Relaxed structures: F-43m CdSe(110) on Cmcm Al2TiO5(010)

4 cells of CdSe(110) on 3 of Al2TiO5(010), with [1-11] along [10-1]; the film is strained by +1.8% and −3.4% in the plane and +1.1% along its normal. The learned potential PET-MAD placed the film on the substrate, for up to three pairs of terminations. DFT then relaxed up to 6 Å on each side of the interface, with the rest of the substrate held and the rest of the film rigid, and the same atoms of each slab alone.

The interface (48 Al, 44 Cd, 120 O, 44 Se and 24 Ti atoms), relaxed in r2SCAN+rVV10:
280
Lattice="3.5901 9.6411 0 -10.7704 0 0 0 0 56" pbc="T T F"
O -7.181 0.972 7.141
O -3.591 0.972 7.141
O -0.001 0.972 7.141
O -7.184 3.851 7.138
O -3.594 3.851 7.138
O -0.004 3.851 7.138
Ti -7.182 2.413 8.163
Ti -3.592 2.413 8.163
Ti -0.002 2.413 8.163
Al -7.181 5.256 8.215
Al -3.591 5.256 8.215
Al -0.001 5.256 8.215
Al -7.181 9.207 8.218
Al -3.59 9.207 8.218
Al 0 9.207 8.218
O -5.386 5.519 8.408
O -1.796 5.519 8.408
O 1.794 5.519 8.408
O -5.386 8.951 8.413
O -1.796 8.951 8.413
O 1.795 8.951 8.413
O -7.181 7.234 8.863
O -3.591 7.234 8.863
O -0.001 7.234 8.863
O -8.976 2.412 9.1
O -5.386 2.412 9.1
O -1.796 2.412 9.1
O -7.182 0.617 9.725
O -3.592 0.617 9.725
O -0.001 0.617 9.725
O -7.182 4.205 9.722
O -3.592 4.205 9.722
O -0.001 4.205 9.722
Ti -5.386 7.231 9.683
Ti -1.796 7.231 9.683
Ti 1.795 7.231 9.683
Al -8.977 0.648 10.094
Al -5.387 0.648 10.094
Al -1.797 0.648 10.094
Al -8.977 4.171 10.094
Al -5.387 4.171 10.094
Al -1.797 4.171 10.094
O -5.386 5.931 10.955
O -1.796 5.931 10.955
O 1.794 5.931 10.955
O -5.387 8.529 10.957
O -1.797 8.529 10.957
O 1.793 8.529 10.957
O -8.976 1.138 11.829
O -5.386 1.138 11.829
O -1.796 1.138 11.829
O -8.976 3.681 11.829
O -5.386 3.681 11.829
O -1.796 3.681 11.829
Al -5.385 5.361 12.703
Al -1.795 5.361 12.703
Al 1.795 5.361 12.703
Al -5.385 9.101 12.703
Al -1.795 9.101 12.703
Al 1.795 9.101 12.703
Ti -8.975 2.41 13.119
Ti -5.385 2.41 13.119
Ti -1.795 2.41 13.119
O -7.18 5.46 13.14
O -3.59 5.46 13.14
O 0 5.46 13.14
O -7.18 9.002 13.14
O -3.59 9.002 13.14
O 0 9.002 13.14
O -5.385 7.231 13.582
O -1.795 7.231 13.582
O 1.795 7.231 13.582
O -7.18 2.41 13.869
O -3.59 2.41 13.869
O 0 2.41 13.869
O -8.975 0.639 14.311
O -5.385 0.639 14.311
O -1.795 0.639 14.311
O -8.975 4.182 14.311
O -5.385 4.182 14.311
O -1.795 4.182 14.311
Ti -7.18 7.231 14.332
Ti -3.59 7.231 14.332
Ti 0 7.231 14.332
Al -7.18 0.54 14.748
Al -3.59 0.54 14.748
Al 0 0.54 14.748
Al -7.18 4.28 14.748
Al -3.59 4.28 14.748
Al 0 4.28 14.748
O -7.18 5.948 15.642
O -3.59 5.948 15.642
O 0 5.948 15.642
O -7.18 8.514 15.642
O -3.59 8.514 15.642
O 0 8.514 15.642
O -7.18 1.127 16.472
O -3.59 1.127 16.472
O 0 1.127 16.472
O -7.18 3.693 16.472
O -3.59 3.693 16.472
O 0 3.693 16.472
Al -7.18 5.361 17.367
Al -3.59 5.361 17.367
Al 0 5.361 17.367
Al -7.18 9.101 17.367
Al -3.59 9.101 17.367
Al 0 9.101 17.367
Ti -7.18 2.41 17.783
Ti -3.59 2.41 17.783
Ti 0 2.41 17.783
O -5.385 5.46 17.804
O -1.795 5.46 17.804
O 1.795 5.46 17.804
O -5.385 9.002 17.804
O -1.795 9.002 17.804
O 1.795 9.002 17.804
O -7.18 7.231 18.245
O -3.59 7.231 18.245
O 0 7.231 18.245
O -8.975 2.41 18.533
O -5.385 2.41 18.533
O -1.795 2.41 18.533
O -7.18 0.639 18.974
O -3.59 0.639 18.974
O 0 0.639 18.974
O -7.18 4.182 18.974
O -3.59 4.182 18.974
O 0 4.182 18.974
Ti -5.385 7.231 18.995
Ti -1.795 7.231 18.995
Ti 1.795 7.231 18.995
Al -8.975 0.54 19.411
Al -5.385 0.54 19.411
Al -1.795 0.54 19.411
Al -8.975 4.28 19.411
Al -5.385 4.28 19.411
Al -1.795 4.28 19.411
O -5.378 5.956 20.298
O -1.827 5.959 20.301
O 1.823 5.954 20.301
O -5.402 8.509 20.293
O -1.82 8.508 20.294
O 1.837 8.505 20.29
O -5.381 1.127 21.139
O -8.977 3.701 21.143
O -9.03 1.122 21.151
O -1.746 1.11 21.157
O -5.31 3.717 21.165
O -1.865 3.709 21.152
Al -5.338 5.425 22.025
Al -1.857 5.416 22.035
Al 1.816 5.394 22.031
Al 1.848 9.028 22.017
Al -5.44 9.05 22.016
Al -1.801 9.055 22.018
O 0.04 8.993 22.344
Ti -9.035 2.417 22.444
Ti -5.31 2.417 22.442
Ti -1.811 2.409 22.434
O -0.033 5.438 22.384
O -3.634 9.1 22.415
O -7.122 5.343 22.455
O -3.604 5.53 22.528
O -7.184 8.999 22.496
O -5.395 7.262 22.943
O 1.806 7.138 22.961
O -1.818 7.303 22.995
O -3.557 2.202 23.162
O -7.17 2.404 23.181
O -0.044 2.574 23.178
O -5.379 0.647 23.648
O -1.743 0.643 23.738
O -9.044 0.744 23.706
O -8.969 4.138 23.68
O -1.879 4.2 23.691
Al -3.56 0.432 23.834
O -5.286 4.064 23.776
Ti -7.166 7.036 23.807
Ti -0.007 7.212 23.812
Ti -3.627 7.424 23.844
Al -7.197 0.607 23.884
Al -0.033 4.338 23.85
Al -7.134 4.219 24.042
Al -0.007 0.31 24.168
Al -3.588 4.604 24.246
O -0.022 8.609 24.846
O -7.16 5.729 24.994
O -0.046 5.748 24.95
O -3.808 6.188 25.032
O -7.213 8.366 24.996
O -3.686 8.868 25.015
Se -6.951 2.611 26.462
Se 0.309 1.004 26.73
Se -2.863 4.105 26.754
Cd -7.981 0.129 26.983
Cd -0.487 5.493 27.141
Cd -7.736 8.075 27.16
Cd -4.642 2.332 27.501
Se 0.506 7.811 27.509
Cd -3.992 5.86 28.484
Cd -7.781 3.865 28.765
Se -6.627 6.254 28.77
Se -3.342 8.469 28.982
Cd -0.761 1.591 29.082
Se 0.384 3.95 29.09
Se -3.361 1.357 29.46
Cd -0.756 8.552 29.581
Cd -7.585 7.316 31.038
Se -10.476 0.229 31.127
Se -6.946 2.674 31.067
Se -3.286 5.194 31.072
Cd -7.826 0.15 31.16
Cd -0.672 5.008 31.255
Cd -4.332 2.825 31.42
Se 0.529 7.322 31.467
Se -3.254 1.437 33.373
Cd -0.603 1.388 33.374
Cd -7.784 3.798 33.374
Se 0.336 3.848 33.373
Cd -4.194 6.209 33.374
Se -6.845 6.258 33.373
Cd -0.603 8.619 33.374
Se -3.254 8.668 33.373
Se -10.435 0.232 35.557
Cd -7.784 0.183 35.557
Se -6.845 2.642 35.557
Cd -4.194 2.593 35.557
Cd -0.603 5.003 35.557
Se -3.254 5.053 35.557
Cd -7.784 7.414 35.557
Se 0.336 7.463 35.557
Se -3.254 1.437 37.74
Cd -0.603 1.388 37.74
Cd -7.784 3.798 37.74
Se 0.336 3.848 37.74
Cd -4.194 6.209 37.74
Se -6.845 6.258 37.74
Cd -0.603 8.619 37.74
Se -3.254 8.668 37.74
Se -10.435 0.232 39.923
Cd -7.784 0.183 39.923
Se -6.845 2.642 39.923
Cd -4.194 2.593 39.923
Cd -0.603 5.003 39.923
Se -3.254 5.053 39.923
Cd -7.784 7.414 39.923
Se 0.336 7.463 39.923
Se -3.254 1.437 42.106
Cd -0.603 1.388 42.107
Cd -7.784 3.798 42.107
Se 0.336 3.848 42.106
Cd -4.194 6.209 42.107
Se -6.845 6.258 42.106
Cd -0.603 8.619 42.107
Se -3.254 8.668 42.106
Cd -7.817 0.207 44.238
Cd -4.227 2.617 44.238
Cd -0.637 5.027 44.238
Cd -7.817 7.437 44.238
Se -10.466 0.262 44.32
Se -6.876 2.672 44.32
Se -3.286 5.083 44.32
Se 0.304 7.493 44.32
Se -3.259 1.448 46.411
Se 0.331 3.858 46.411
Se -6.849 6.269 46.411
Se -3.259 8.679 46.411
Cd -0.6 1.4 46.577
Cd -7.78 3.81 46.577
Cd -4.19 6.221 46.577
Cd -0.6 8.631 46.577
Cd -8.107 0.544 48.107
Cd -4.517 2.955 48.107
Cd -0.927 5.365 48.107
Cd 2.664 7.775 48.107
Se -10.569 0.35 48.835
Se -6.979 2.76 48.835
Se -3.389 5.17 48.835
Se 0.201 7.581 48.835

The strained slab of F-43m CdSe(110) alone (44 Cd and 44 Se atoms), relaxed in r2SCAN+rVV10:
88
Lattice="3.5901 9.6411 0 -10.7704 0 0 0 0 35.84" pbc="T T F"
Se -10.554 0.369 6.826
Se -6.965 2.779 6.827
Se -3.378 5.194 6.825
Se 0.214 7.603 6.825
Cd -8.093 0.567 7.554
Cd -4.503 2.98 7.556
Cd -0.916 5.391 7.552
Cd 2.676 7.799 7.555
Cd -0.588 1.428 9.081
Cd -7.769 3.837 9.082
Cd -4.18 6.25 9.084
Cd -0.588 8.657 9.083
Se 0.343 3.888 9.249
Se -3.248 1.476 9.252
Se -6.839 6.297 9.252
Se -3.247 8.707 9.252
Se -10.453 0.288 11.337
Se -6.863 2.697 11.337
Se -3.272 5.108 11.337
Se 0.317 7.517 11.338
Cd -7.805 0.234 11.423
Cd -4.215 2.644 11.423
Cd -0.624 5.052 11.422
Cd -7.804 7.465 11.424
Cd -0.589 1.412 13.554
Se -3.24 1.461 13.553
Cd -7.769 3.822 13.554
Se 0.35 3.872 13.553
Cd -4.179 6.233 13.554
Se -6.83 6.282 13.553
Cd -0.589 8.643 13.554
Se -3.24 8.692 13.553
Cd -7.769 0.207 15.737
Se -10.42 0.256 15.736
Cd -4.179 2.617 15.737
Se -6.83 2.666 15.736
Cd -0.589 5.028 15.737
Se -3.24 5.077 15.736
Cd -7.769 7.438 15.737
Se 0.351 7.487 15.736
Cd -0.589 1.412 17.92
Se -3.24 1.461 17.92
Cd -7.769 3.822 17.92
Se 0.35 3.872 17.92
Cd -4.179 6.233 17.92
Se -6.83 6.282 17.92
Cd -0.589 8.643 17.92
Se -3.24 8.692 17.92
Cd -7.769 0.207 20.103
Se -10.42 0.256 20.103
Cd -4.179 2.617 20.103
Se -6.83 2.666 20.103
Cd -0.589 5.028 20.103
Se -3.24 5.077 20.103
Cd -7.769 7.438 20.103
Se 0.351 7.487 20.103
Cd -0.589 1.412 22.287
Se -3.24 1.461 22.286
Cd -7.769 3.822 22.287
Se 0.35 3.872 22.286
Cd -4.179 6.233 22.287
Se -6.83 6.282 22.286
Cd -0.589 8.643 22.287
Se -3.24 8.692 22.286
Cd -7.802 0.231 24.418
Cd -4.212 2.641 24.418
Cd -0.622 5.051 24.418
Cd -7.802 7.462 24.418
Se -10.452 0.286 24.5
Se -6.862 2.696 24.5
Se -3.271 5.107 24.5
Se 0.319 7.517 24.5
Se -3.244 1.472 26.591
Se 0.346 3.882 26.591
Se -6.835 6.293 26.591
Se -3.244 8.703 26.591
Cd -0.585 1.424 26.757
Cd -7.766 3.834 26.757
Cd -4.175 6.245 26.757
Cd -0.585 8.655 26.757
Cd -8.092 0.569 28.287
Cd -4.502 2.979 28.287
Cd -0.912 5.389 28.287
Cd 2.679 7.799 28.287
Se -10.555 0.374 29.015
Se -6.965 2.784 29.015
Se -3.374 5.194 29.015
Se 0.216 7.605 29.015
